Relaxed crystal structures

ScAl3N4 (Cm), relaxed in r2SCAN:
{"group": "Cm", "cell": {"a": 11.564, "b": 3.205, "c": 5.596, "beta": 118.94}, "sites": [["Sc", "2a", 0, 0, 0], ["Al", "2a", 0.2402, 0, 0.8994], ["Al", "2a", 0.4946, 0, 0.4882], ["Al", "2a", 0.7479, 0, 0.4151], ["N", "2a", 0.052, 0, 0.6956], ["N", "2a", 0.3007, 0, 0.2941], ["N", "2a", 0.5628, 0, 0.2479], ["N", "2a", 0.7946, 0, 0.7943]]}
